Relaxed structures: FrKCl2

Films of FrKCl2 with (11-20) faces were cut to different thicknesses. Each has the bulk's composition, and bare surfaces. Indices refer to the conventional cell of the ordered crystal (R-3m). The in-plane lattice was held at the bulk's, and all atoms relaxed.

FrKCl2 (R-3m), relaxed in HSE06 (our DFT code):
{"group": "R-3m", "cell": {"a": 4.752, "c": 23.745}, "sites": [["Cl", "6c", 0, 0, 0.2395], ["Fr", "3a", 0, 0, 0], ["K", "3b", 0, 0, 0.5]]}

FrKCl2 (R-3m), relaxed in PBEsol+SOC (our DFT code):
{"group": "R-3m", "cell": {"a": 4.653, "c": 23.341}, "sites": [["Cl", "6c", 0, 0, 0.2394], ["Fr", "3a", 0, 0, 0], ["K", "3b", 0, 0, 0.5]]}

FrKCl2 (R-3m), relaxed in r2SCAN+D3(BJ) (our DFT code):
{"group": "R-3m", "cell": {"a": 4.651, "c": 23.661}, "sites": [["Cl", "6c", 0, 0, 0.2382], ["Fr", "3a", 0, 0, 0], ["K", "3b", 0, 0, 0.5]]}

The (11-20) surface of FrKCl2 (R-3m), 4.7 Å film, relaxed in HSE06 (our DFT code):
8
Lattice="8.3799 -0.0027 0 -2.6914 7.7769 0 0 0 15.33" pbc="T T F"
Fr -1.346 3.888 6.295
Cl 1.598 1.741 6.643
Cl 4.09 6.033 6.643
K 4.19 -0.001 7.018
K 2.844 3.887 8.312
Cl 5.436 2.145 8.687
Cl 0.252 5.63 8.687
Fr 0 0 9.035

The (11-20) surface of FrKCl2 (R-3m), 4.7 Å film, relaxed in PBEsol (VASP):
8
Lattice="8.2267 0.0008 0 -2.6391 7.6256 0 0 0 15.33" pbc="T T F"
Fr -1.32 3.813 6.321
Cl 1.552 1.72 6.647
Cl 4.035 5.906 6.647
K 4.113 0 6.995
K 2.794 3.813 8.335
Cl 5.355 2.093 8.683
Cl 0.233 5.533 8.683
Fr 0 0 9.009

The (11-20) surface of FrKCl2 (R-3m), 4.7 Å film, relaxed in r2SCAN (our DFT code):
8
Lattice="8.3701 0.0251 0 -2.6625 7.6934 0 0 0 15.33" pbc="T T F"
Fr -1.331 3.847 6.273
Cl 1.605 1.729 6.638
Cl 4.102 5.99 6.638
K 4.185 0.013 7.003
K 2.854 3.859 8.327
Cl 5.434 2.143 8.693
Cl 0.274 5.575 8.693
Fr 0 0 9.057

The (11-20) surface of FrKCl2 (R-3m), 4.7 Å film, relaxed in PBEsol+SOC (our DFT code):
8
Lattice="8.2318 0.0062 0 -2.6357 7.6158 0 0 0 15.33" pbc="T T F"
Fr -1.318 3.808 6.329
Cl 1.558 1.718 6.65
Cl 4.038 5.904 6.65
K 4.116 0.003 6.998
K 2.798 3.811 8.332
Cl 5.356 2.096 8.68
Cl 0.24 5.526 8.68
Fr 0 0 9.001

The (11-20) surface of FrKCl2 (R-3m), 4.7 Å film, relaxed in r2SCAN+D3(BJ) (our DFT code):
8
Lattice="8.3306 0.0417 0 -2.6344 7.6121 0 0 0 15.33" pbc="T T F"
Fr -1.317 3.806 6.259
Cl 1.598 1.712 6.63
Cl 4.098 5.942 6.63
K 4.165 0.021 6.991
K 2.848 3.827 8.339
Cl 5.416 2.136 8.7
Cl 0.281 5.518 8.7
Fr 0 0 9.071

The (11-20) surface of FrKCl2 (R-3m), 7.0 Å film, relaxed in HSE06 (our DFT code):
12
Lattice="8.3799 -0.0027 0 -2.6914 7.7769 0 0 0 17.6601" pbc="T T F"
Fr -1.346 3.888 6.303
Cl 1.749 1.914 6.543
Cl 3.94 5.86 6.543
K 4.19 -0.001 6.816
Fr 0 0 8.83
Cl 5.486 2.019 8.83
K 2.844 3.887 8.83
Cl 0.203 5.755 8.83
K 4.19 -0.001 10.844
Cl 1.749 1.914 11.117
Cl 3.94 5.86 11.117
Fr -1.346 3.888 11.357

The (11-20) surface of FrKCl2 (R-3m), 7.0 Å film, relaxed in PBEsol (VASP):
12
Lattice="8.2267 0.0008 0 -2.6391 7.6256 0 0 0 17.6601" pbc="T T F"
Fr -1.32 3.813 6.358
Cl 1.698 1.895 6.574
Cl 3.889 5.731 6.574
K 4.113 0 6.826
Fr 0 0 8.83
Cl 5.385 1.982 8.83
K 2.794 3.813 8.83
Cl 0.203 5.644 8.83
K 4.113 0 10.834
Cl 1.698 1.895 11.086
Cl 3.889 5.731 11.086
Fr -1.32 3.813 11.302

The (11-20) surface of FrKCl2 (R-3m), 7.0 Å film, relaxed in r2SCAN (our DFT code):
12
Lattice="8.3701 0.0251 0 -2.6625 7.6934 0 0 0 17.6601" pbc="T T F"
Fr -1.331 3.847 6.308
Cl 1.758 1.916 6.554
Cl 3.949 5.802 6.554
K 4.185 0.013 6.817
Fr 0 0 8.83
Cl 5.464 2.018 8.83
K 2.854 3.859 8.83
Cl 0.244 5.7 8.83
K 4.185 0.013 10.843
Cl 1.758 1.916 11.106
Cl 3.949 5.802 11.106
Fr -1.331 3.847 11.352

The (11-20) surface of FrKCl2 (R-3m), 7.0 Å film, relaxed in PBEsol+SOC (our DFT code):
12
Lattice="8.2318 0.0062 0 -2.6357 7.6158 0 0 0 17.6601" pbc="T T F"
Fr -1.318 3.808 6.368
Cl 1.699 1.894 6.58
Cl 3.898 5.728 6.58
K 4.116 0.003 6.829
Fr 0 0 8.83
Cl 5.385 1.982 8.83
K 2.798 3.811 8.83
Cl 0.211 5.64 8.83
K 4.116 0.003 10.831
Cl 1.699 1.894 11.08
Cl 3.898 5.728 11.08
Fr -1.318 3.808 11.292

The (11-20) surface of FrKCl2 (R-3m), 7.0 Å film, relaxed in r2SCAN+D3(BJ) (our DFT code):
12
Lattice="8.3306 0.0417 0 -2.6344 7.6121 0 0 0 17.6601" pbc="T T F"
Fr -1.317 3.806 6.301
Cl 1.748 1.906 6.55
Cl 3.948 5.748 6.55
K 4.165 0.021 6.814
Fr 0 0 8.83
Cl 5.438 2.015 8.83
K 2.848 3.827 8.83
Cl 0.259 5.639 8.83
K 4.165 0.021 10.846
Cl 1.748 1.906 11.11
Cl 3.948 5.748 11.11
Fr -1.317 3.806 11.359

The (11-20) surface of FrKCl2 (R-3m), 9.3 Å film, relaxed in HSE06 (our DFT code):
16
Lattice="8.3799 -0.0027 0 -2.6914 7.7769 0 0 0 19.9901" pbc="T T F"
Fr -1.346 3.888 6.272
Cl 1.704 1.919 6.494
Cl 3.984 5.855 6.494
K 4.19 -0.001 6.796
K 2.844 3.887 8.626
Fr 0 0 8.738
Cl 5.423 1.994 8.718
Cl 0.265 5.78 8.718
Cl 1.611 1.892 11.272
Fr -1.346 3.888 11.252
Cl 4.078 5.882 11.272
K 4.19 -0.001 11.364
K 2.844 3.887 13.194
Cl 5.33 1.967 13.496
Cl 0.358 5.807 13.496
Fr 0 0 13.718

The (11-20) surface of FrKCl2 (R-3m), 9.3 Å film, relaxed in PBEsol (VASP):
16
Lattice="8.2267 0.0008 0 -2.6391 7.6256 0 0 0 19.9901" pbc="T T F"
Fr -1.32 3.813 6.361
Cl 1.661 1.903 6.556
Cl 3.927 5.723 6.556
K 4.113 0 6.809
K 2.794 3.813 8.7
Fr 0 0 8.764
Cl 5.325 1.939 8.75
Cl 0.262 5.687 8.75
Cl 1.582 1.875 11.24
Fr -1.32 3.813 11.226
Cl 4.006 5.752 11.24
K 4.113 0 11.29
K 2.794 3.813 13.181
Cl 5.246 1.91 13.434
Cl 0.341 5.716 13.434
Fr 0 0 13.63

The (11-20) surface of FrKCl2 (R-3m), 9.3 Å film, relaxed in r2SCAN (our DFT code):
16
Lattice="8.3701 0.0251 0 -2.6625 7.6934 0 0 0 19.9901" pbc="T T F"
Fr -1.331 3.847 6.324
Cl 1.718 1.928 6.534
Cl 3.99 5.79 6.534
K 4.185 0.013 6.777
K 2.854 3.859 8.706
Fr 0 0 8.768
Cl 5.394 1.959 8.753
Cl 0.314 5.76 8.753
Cl 1.645 1.913 11.238
Fr -1.331 3.847 11.222
Cl 4.063 5.805 11.238
K 4.185 0.013 11.284
K 2.854 3.859 13.213
Cl 5.321 1.944 13.456
Cl 0.386 5.775 13.456
Fr 0 0 13.666

The (11-20) surface of FrKCl2 (R-3m), 9.3 Å film, relaxed in PBEsol+SOC (our DFT code):
16
Lattice="8.2318 0.0062 0 -2.6357 7.6158 0 0 0 19.9901" pbc="T T F"
Fr -1.318 3.808 6.377
Cl 1.66 1.903 6.571
Cl 3.937 5.719 6.571
K 4.116 0.003 6.81
Cl 5.326 1.936 8.75
K 2.798 3.811 8.705
Cl 0.27 5.686 8.75
Fr 0 0 8.774
Cl 1.588 1.878 11.241
Fr -1.318 3.808 11.216
Cl 4.008 5.744 11.241
K 4.116 0.003 11.285
K 2.798 3.811 13.18
Cl 5.254 1.911 13.419
Cl 0.342 5.711 13.419
Fr 0 0 13.614

The (11-20) surface of FrKCl2 (R-3m), 9.3 Å film, relaxed in r2SCAN+D3(BJ) (our DFT code):
16
Lattice="8.3306 0.0417 0 -2.6344 7.6121 0 0 0 19.9901" pbc="T T F"
Fr -1.317 3.806 6.328
Cl 1.713 1.919 6.542
Cl 3.984 5.734 6.542
K 4.165 0.021 6.777
K 2.848 3.827 8.735
Fr 0 0 8.776
Cl 5.368 1.946 8.765
Cl 0.328 5.707 8.765
Cl 1.645 1.901 11.225
Fr -1.317 3.806 11.214
Cl 4.051 5.752 11.225
K 4.165 0.021 11.255
K 2.848 3.827 13.213
Cl 5.301 1.928 13.448
Cl 0.395 5.725 13.448
Fr 0 0 13.662

The (11-20) surface of FrKCl2 (R-3m), 11.7 Å film, relaxed in HSE06 (our DFT code):
20
Lattice="8.3799 -0.0027 0 -2.6914 7.7769 0 0 0 22.3201" pbc="T T F"
Fr -1.346 3.888 6.254
Cl 1.697 1.92 6.496
Cl 3.991 5.854 6.496
K 4.19 -0.001 6.754
Cl 5.443 1.956 8.716
K 2.844 3.887 8.702
Cl 0.246 5.818 8.716
Fr 0 0 8.759
K 4.19 -0.001 11.16
Cl 1.726 2.012 11.16
Fr -1.346 3.888 11.16
Cl 3.963 5.763 11.16
Fr 0 0 13.561
Cl 5.443 1.956 13.604
K 2.844 3.887 13.618
Cl 0.246 5.818 13.604
K 4.19 -0.001 15.566
Cl 1.697 1.92 15.824
Cl 3.991 5.854 15.824
Fr -1.346 3.888 16.066

The (11-20) surface of FrKCl2 (R-3m), 11.7 Å film, relaxed in PBEsol (VASP):
20
Lattice="8.2267 0.0008 0 -2.6391 7.6256 0 0 0 22.3201" pbc="T T F"
Fr -1.32 3.813 6.365
Cl 1.65 1.894 6.572
Cl 3.937 5.733 6.572
K 4.113 0 6.793
Fr 0 0 8.816
Cl 5.338 1.914 8.766
K 2.794 3.813 8.751
Cl 0.25 5.713 8.766
K 4.113 0 11.16
Cl 1.69 1.984 11.16
Fr -1.32 3.813 11.16
Cl 3.898 5.642 11.16
Fr 0 0 13.505
Cl 5.338 1.914 13.555
K 2.794 3.813 13.569
Cl 0.25 5.713 13.555
K 4.113 0 15.527
Cl 1.65 1.894 15.748
Cl 3.937 5.733 15.748
Fr -1.32 3.813 15.955

The (11-20) surface of FrKCl2 (R-3m), 11.7 Å film, relaxed in r2SCAN (our DFT code):
20
Lattice="8.3701 0.0251 0 -2.6625 7.6934 0 0 0 22.3201" pbc="T T F"
Fr -1.331 3.847 6.307
Cl 1.705 1.914 6.539
Cl 4.002 5.804 6.539
K 4.185 0.013 6.76
K 2.854 3.859 8.736
Fr 0 0 8.811
Cl 5.412 1.941 8.753
Cl 0.296 5.777 8.753
K 4.185 0.013 11.16
Cl 1.752 2.022 11.16
Fr -1.331 3.847 11.16
Cl 3.956 5.697 11.16
Fr 0 0 13.509
Cl 5.412 1.941 13.567
K 2.854 3.859 13.584
Cl 0.296 5.777 13.567
K 4.185 0.013 15.56
Cl 1.705 1.914 15.781
Cl 4.002 5.804 15.781
Fr -1.331 3.847 16.013

The (11-20) surface of FrKCl2 (R-3m), 11.7 Å film, relaxed in PBEsol+SOC (our DFT code):
20
Lattice="8.2318 0.0062 0 -2.6357 7.6158 0 0 0 22.3201" pbc="T T F"
Fr -1.318 3.808 6.384
Cl 1.649 1.893 6.589
Cl 3.947 5.729 6.589
K 4.116 0.003 6.804
Fr 0 0 8.826
Cl 5.34 1.914 8.772
K 2.798 3.811 8.756
Cl 0.256 5.708 8.772
K 4.116 0.003 11.16
Cl 1.694 1.987 11.16
Fr -1.318 3.808 11.16
Cl 3.902 5.635 11.16
Fr 0 0 13.494
Cl 5.34 1.914 13.548
Cl 0.256 5.708 13.548
K 2.798 3.811 13.564
K 4.116 0.003 15.516
Cl 1.649 1.893 15.732
Cl 3.947 5.729 15.732
Fr -1.318 3.808 15.936

The (11-20) surface of FrKCl2 (R-3m), 11.7 Å film, relaxed in r2SCAN+D3(BJ) (our DFT code):
20
Lattice="8.3306 0.0417 0 -2.6344 7.6121 0 0 0 22.3201" pbc="T T F"
Fr -1.317 3.806 6.324
Cl 1.695 1.899 6.555
Cl 4.001 5.755 6.555
K 4.165 0.021 6.77
Fr 0 0 8.838
Cl 5.383 1.93 8.773
K 2.848 3.827 8.756
Cl 0.314 5.724 8.773
K 4.165 0.021 11.16
Cl 1.751 2.015 11.16
Fr -1.317 3.806 11.16
Cl 3.946 5.639 11.16
Fr 0 0 13.482
Cl 5.383 1.93 13.548
Cl 0.314 5.724 13.548
K 2.848 3.827 13.565
K 4.165 0.021 15.55
Cl 1.695 1.899 15.765
Cl 4.001 5.755 15.765
Fr -1.317 3.806 15.996
